Relaxed structures from a DFT study of a free-standing (-111) film of 5 cation layers cut from monoclinic (P21/c) HfO2; at -3% biaxial strain, bare

They can include metastable forms, forms that only their symmetry keeps from distorting, and reference structures, such as a clean host or a free molecule. Many lattices were held, and may come from another functional. Learned potentials proposed many of the starting structures, and made any amorphous part.

A bulk crystal (HfO2), relaxed in r2SCAN+rVV10 with the lattice of the film's plane held:
{"group": "P-1", "cell": {"a": 5.017, "b": 5.146, "c": 5.151, "alpha": 88.04, "beta": 79.34, "gamma": 87.74}, "sites": [["Hf", "2i", 0.2767, 0.539, 0.294], ["Hf", "2i", 0.2801, 0.9559, 0.7916], ["O", "2i", 0.0806, 0.641, 0.682], ["O", "2i", 0.083, 0.8619, 0.1808], ["O", "2i", 0.438, 0.2609, 0.0127], ["O", "2i", 0.4482, 0.2408, 0.5173]]}

A film (20 Hf and 40 O atoms), relaxed in r2SCAN+rVV10:
60
Lattice="6.492 0 0 3.1246 6.3133 0 0 0 29.5" pbc="T T F"
O 8.099 4.504 7.022
O 5.196 3.807 7.407
O 6.668 0.614 7.522
O 3.658 0.433 7.854
Hf 3.315 4.789 7.933
Hf 5.056 1.927 8.246
O 3.163 2.801 8.4
Hf 6.767 4.747 8.449
Hf 1.874 1.253 8.519
O 6.926 2.663 9.048
O 4.872 5.637 9.243
O 8.559 5.185 9.501
O 4.85 1.931 10.261
O 2.132 1.448 10.613
O 6.535 4.454 10.806
Hf 6.706 2.36 11.167
O 3.757 4.237 11.408
Hf 5.06 5.78 11.447
O 6.57 0.391 11.587
Hf 8.4 5.152 11.561
Hf 3.599 2.304 11.894
O 3.818 0.193 12.249
O 1.7 3.189 12.436
O 5.449 2.663 12.758
O 4.876 5.85 13.51
O 8.645 5.319 13.836
O 3.395 2.018 14.026
Hf 6.73 6.207 14.391
O 7.148 1.816 14.664
Hf 1.936 3.379 14.683
Hf 5.291 2.697 14.817
O 6.571 4.261 14.836
Hf 3.621 6.184 15.11
O 3.832 4.059 15.474
O 5.074 0.758 15.665
O 2.351 0.227 15.991
O 1.778 3.413 16.742
O 5.527 2.887 17.064
O 3.409 5.884 17.251
Hf 3.628 3.773 17.606
Hf 5.319 0.925 17.939
O 7.149 5.686 17.913
Hf 2.167 0.297 18.053
O 3.47 1.84 18.093
Hf 7.013 3.717 18.333
O 7.184 1.623 18.695
O 5.095 4.628 18.887
O 2.377 4.146 19.239
O 5.16 0.891 19.999
O 2.354 0.439 20.257
O 6.793 3.414 20.452
Hf 5.352 4.823 20.981
Hf 6.951 1.329 21.052
O 4.063 3.275 21.099
Hf 2.171 4.15 21.255
Hf 3.912 1.287 21.567
O 3.568 5.644 21.647
O 7.05 5.463 21.979
O 2.031 2.27 22.093
O 5.619 1.573 22.478
